Relaxed structures from a DFT study of interstitial F in amorphous Ga-Zn oxide (Ga:Zn = 1:1)

They can include metastable forms and reference structures, such as a clean host or a free molecule. Learned potentials proposed many of the starting structures, and made any amorphous part.

A periodic cell (FGa36O90Zn36, charge -1), relaxed in r2SCAN:
163
Lattice="12.65 0 0 0 12.65 0 0 0 12.65" pbc="T T T"
O 5.441 3.501 0.133
O 7.87 7.221 0.066
O 7.196 10.06 0.206
Zn 10.673 0.158 0.421
O 10.172 9.254 0.382
O 5.653 0.56 0.605
Ga 6.493 8.383 0.571
O 11.164 6.6 0.7
Ga 3.99 12.247 0.691
Ga 9.294 3.196 0.834
Ga 3.949 4.25 0.926
Zn 7.065 11.915 0.952
O 10.7 1.993 1.058
O 2.582 3.015 1.138
Zn 9.517 7.527 1.065
Ga 6.195 2.2 1.191
Zn 2.584 9.471 1.2
O 1.091 5.839 1.303
Zn 11.695 9.878 1.275
O 4.265 10.481 1.273
O 0.899 10.576 1.274
O 7.931 2.317 1.781
O 9.715 4.627 1.92
Ga 11.969 5.581 2.006
O 11.313 11.846 2.022
O 3.971 5.662 2.07
O 0.627 1.171 2.31
O 3.404 0.301 2.361
O 6.163 8.271 2.371
Ga 0.487 11.975 2.418
Ga 2.406 1.799 2.506
Ga 11.726 2.221 2.521
Ga 2.312 6.388 2.528
O 2.351 8.217 2.669
O 5.259 2.529 2.78
O 12.355 3.922 2.82
Zn 5.479 6.573 2.937
O 6.585 12.062 2.892
O 9.127 7.29 2.988
Zn 5.142 10.179 3.034
O 6.788 5.144 3.187
Ga 8.637 5.434 3.164
O 11.686 9.252 3.151
Zn 5.11 0.569 3.318
Zn 10.429 11.08 3.538
Zn 8.522 1.871 3.648
O 11.799 6.465 3.672
O 8.868 10.075 3.704
Zn 7.636 8.566 3.824
Zn 0.921 9.297 3.756
Ga 10.663 7.93 3.922
Ga 6.07 3.636 4.032
O 0.991 11.286 4.044
O 10.691 2.212 4.096
O 9.125 0.136 4.155
O 2.293 2.465 4.199
O 1.988 5.613 4.183
Zn 1.053 3.879 4.284
O 3.623 10.21 4.269
Ga 7.719 11.445 4.286
O 6.406 9.985 4.547
Zn 3.341 8.407 4.642
Zn 10.966 4.123 4.739
O 4.61 6.904 4.738
O 9.301 4.939 4.778
O 7.393 2.787 4.942
O 4.399 0.716 5.149
O 4.64 3.829 5.224
Zn 0.449 6.482 5.213
O 7.488 7.357 5.349
O 1.481 8.232 5.317
O 11.163 11.619 5.298
Ga 10.599 0.798 5.371
Zn 3.496 5.403 5.388
Ga 3.608 2.332 5.488
Zn 3.393 11.558 5.528
O 12.56 4.448 5.729
O 10.622 8.391 5.72
Ga 0.36 11.823 5.697
O 12.503 1.046 6.014
Ga 5.913 6.907 6.098
O 7.331 12.013 6.093
Zn 8.452 5.921 6.182
Zn 6.202 10.014 6.404
Zn 5.704 0.323 6.546
Zn 10.797 10.168 6.623
O 1.968 12.287 6.645
O 9.613 1.257 6.868
Zn 7.298 3.31 6.853
O 6.617 5.333 6.989
O 4.742 11.208 6.966
O 2.629 2.514 7.094
O 0.172 10.443 7.119
O 12.578 6.829 7.205
Zn 0.991 8.579 7.15
Ga 1.225 1.265 7.253
O 3.139 5.594 7.256
Ga 10.828 7.396 7.287
O 5.127 8.056 7.279
Ga 8.564 12.447 7.393
O 6.149 1.932 7.476
O 9.801 5.943 7.48
Zn 12.641 4.853 7.596
O 9.56 10.992 7.791
O 7.161 9.642 7.987
Zn 3.461 7.278 8.22
Ga 3.001 4.042 8.261
Zn 10.073 2.241 8.493
O 10.432 8.669 8.535
Ga 1.086 11.269 8.586
O 8.502 3.482 8.706
O 2.108 8.549 8.679
O 0.54 0.466 8.825
O 11.37 3.783 8.847
Zn 5.942 5.329 8.807
Ga 8.776 9.543 8.828
Ga 4.399 11.132 8.752
O 1.307 4.173 8.895
Ga 6.052 8.46 8.975
O 7.872 0.218 9.072
Zn 9.815 4.991 9.111
Ga 6.343 1.236 9.156
O 4.534 4.065 9.243
O 4.92 0.167 9.276
O 2.709 11.485 9.378
O 4.96 6.891 9.571
O 4.918 9.684 9.723
O 7.697 8.099 9.848
O 10.468 1.013 9.896
O 0.368 10.33 10.029
Ga 0.044 3.73 10.165
Zn 11.282 9.49 10.15
Ga 12.171 0.739 10.412
O 7.095 5.259 10.426
Zn 3.374 0.355 10.473
O 6.368 2.432 10.546
Ga 7.83 3.556 10.485
Ga 1.429 8.622 10.453
O 9.449 10.355 10.451
Zn 9.14 12.431 10.47
O 9.872 6.197 10.643
O 3.279 2.228 10.854
O 12.319 8.014 10.93
Ga 4.703 3.323 10.961
Ga 8.114 6.71 10.954
O 2.372 7.062 10.971
O 0.318 2.237 11.148
Ga 4.151 6.702 11.221
O 12.596 5.082 11.368
Ga 11.461 6.522 11.534
Zn 4.237 9.69 11.537
F 4.674 11.597 11.596
O 9.076 3.354 11.724
O 2.307 9.61 11.847
O 12.066 12.227 11.813
O 3.632 4.995 11.861
Zn 1.118 11.234 11.921
Zn 1.621 5.709 12.09
Zn 1.921 1.999 12.21
Ga 8.911 10.271 12.236
O 2.441 0.064 12.342
O 4.964 7.98 12.274
O 8.875 12.145 12.49

A periodic cell (FGa36O90Zn36, charge -1), relaxed in HSE06:
163
Lattice="12.65 0 0 0 12.65 0 0 0 12.65" pbc="T T T"
O 5.43 3.492 0.125
O 7.869 7.229 0.058
O 7.207 10.058 0.218
Zn 10.678 0.159 0.422
O 10.173 9.248 0.378
O 5.65 0.559 0.609
Ga 6.496 8.387 0.571
O 11.157 6.571 0.693
Ga 3.993 12.243 0.699
Ga 9.283 3.194 0.844
Ga 3.946 4.245 0.922
Zn 7.07 11.918 0.951
O 10.689 1.992 1.07
O 2.58 3.013 1.131
Zn 9.519 7.519 1.062
Ga 6.191 2.199 1.183
Zn 2.581 9.479 1.202
O 1.097 5.848 1.306
Zn 11.685 9.878 1.29
O 4.255 10.491 1.302
O 0.895 10.582 1.275
O 7.921 2.308 1.778
O 9.683 4.621 1.928
Ga 11.986 5.593 2.006
O 11.31 11.838 2.025
O 3.968 5.657 2.062
O 0.619 1.167 2.313
O 3.404 0.317 2.356
O 6.164 8.263 2.367
Ga 0.478 11.973 2.421
Ga 2.394 1.802 2.499
Ga 11.724 2.225 2.519
Ga 2.319 6.39 2.529
O 2.347 8.214 2.67
O 5.257 2.543 2.765
O 12.348 3.926 2.804
Zn 5.474 6.569 2.938
O 6.608 12.103 2.894
O 9.133 7.29 2.989
Zn 5.127 10.163 3.049
O 6.784 5.146 3.196
Ga 8.63 5.439 3.172
O 11.682 9.248 3.158
Zn 5.109 0.586 3.306
Zn 8.51 1.858 3.646
Zn 10.434 11.084 3.556
O 11.802 6.472 3.665
O 8.866 10.086 3.695
Zn 7.636 8.579 3.822
Zn 0.918 9.296 3.76
Ga 10.662 7.928 3.924
Ga 6.064 3.636 4.021
O 0.978 11.285 4.043
O 10.708 2.208 4.101
O 9.139 0.14 4.168
O 2.288 2.476 4.186
O 1.992 5.615 4.18
Zn 1.044 3.891 4.269
O 3.625 10.196 4.295
Ga 7.727 11.457 4.273
O 6.413 10.009 4.54
Zn 10.955 4.116 4.733
O 4.607 6.9 4.744
Zn 3.323 8.396 4.656
O 9.297 4.95 4.782
O 7.38 2.788 4.931
O 4.403 0.726 5.142
O 4.635 3.817 5.215
Zn 0.444 6.48 5.211
O 7.472 7.364 5.342
O 1.469 8.229 5.324
O 11.17 11.622 5.311
Ga 10.611 0.8 5.378
Zn 3.5 5.396 5.389
Ga 3.594 2.329 5.475
Zn 3.409 11.563 5.536
O 12.551 4.453 5.718
O 10.618 8.392 5.718
Ga 0.364 11.822 5.701
O 12.51 1.04 6.023
Ga 5.909 6.91 6.098
O 7.346 12.018 6.09
Zn 8.445 5.938 6.178
Zn 6.239 10.057 6.402
Zn 5.72 0.338 6.527
Zn 10.803 10.173 6.636
O 1.971 12.286 6.633
Zn 7.254 3.321 6.839
O 9.628 1.249 6.873
O 6.611 5.334 6.988
O 4.764 11.228 6.968
O 2.628 2.505 7.087
O 0.182 10.448 7.127
O 12.561 6.826 7.202
Zn 0.979 8.572 7.159
Ga 1.232 1.25 7.255
O 3.136 5.582 7.256
Ga 10.819 7.401 7.283
O 5.124 8.032 7.292
Ga 8.575 12.45 7.392
O 6.152 1.926 7.489
O 9.773 5.974 7.492
Zn 12.638 4.85 7.587
O 9.55 10.987 7.794
O 7.175 9.611 7.974
Zn 3.464 7.265 8.234
Ga 2.999 4.033 8.255
Zn 10.064 2.243 8.503
O 10.436 8.678 8.526
Ga 1.083 11.265 8.6
O 8.505 3.483 8.724
O 2.094 8.523 8.688
Ga 4.408 11.139 8.746
O 0.544 0.459 8.824
O 11.37 3.793 8.844
Zn 5.936 5.33 8.817
Ga 8.777 9.537 8.83
O 1.305 4.159 8.88
Ga 6.054 8.456 8.967
O 7.88 0.22 9.067
Zn 9.809 4.993 9.103
Ga 6.353 1.23 9.163
O 4.525 4.064 9.243
O 4.945 0.151 9.303
O 2.717 11.491 9.355
O 4.961 6.892 9.587
O 4.922 9.685 9.703
O 7.694 8.096 9.845
O 10.476 1.006 9.893
O 0.371 10.324 10.034
Zn 11.285 9.477 10.148
Ga 0.045 3.735 10.152
Ga 12.175 0.745 10.409
O 7.103 5.261 10.424
Zn 3.394 0.346 10.48
O 6.367 2.44 10.538
Ga 7.828 3.558 10.491
Ga 1.426 8.615 10.461
O 9.445 10.342 10.454
Zn 9.149 12.418 10.461
O 9.87 6.197 10.644
O 3.284 2.224 10.847
O 12.319 8.005 10.935
Ga 4.701 3.318 10.954
Ga 8.114 6.712 10.952
O 2.382 7.071 10.993
O 0.322 2.245 11.13
Ga 4.155 6.704 11.234
O 12.606 5.088 11.35
Ga 11.459 6.512 11.53
Zn 4.23 9.681 11.51
F 4.69 11.575 11.615
O 9.056 3.353 11.74
O 2.307 9.609 11.846
O 12.078 12.242 11.811
O 3.637 4.999 11.865
Zn 1.123 11.237 11.929
Zn 1.622 5.709 12.09
Zn 1.927 1.995 12.196
Ga 8.914 10.266 12.238
O 2.458 0.062 12.337
O 4.971 7.987 12.272
O 8.886 12.136 12.483
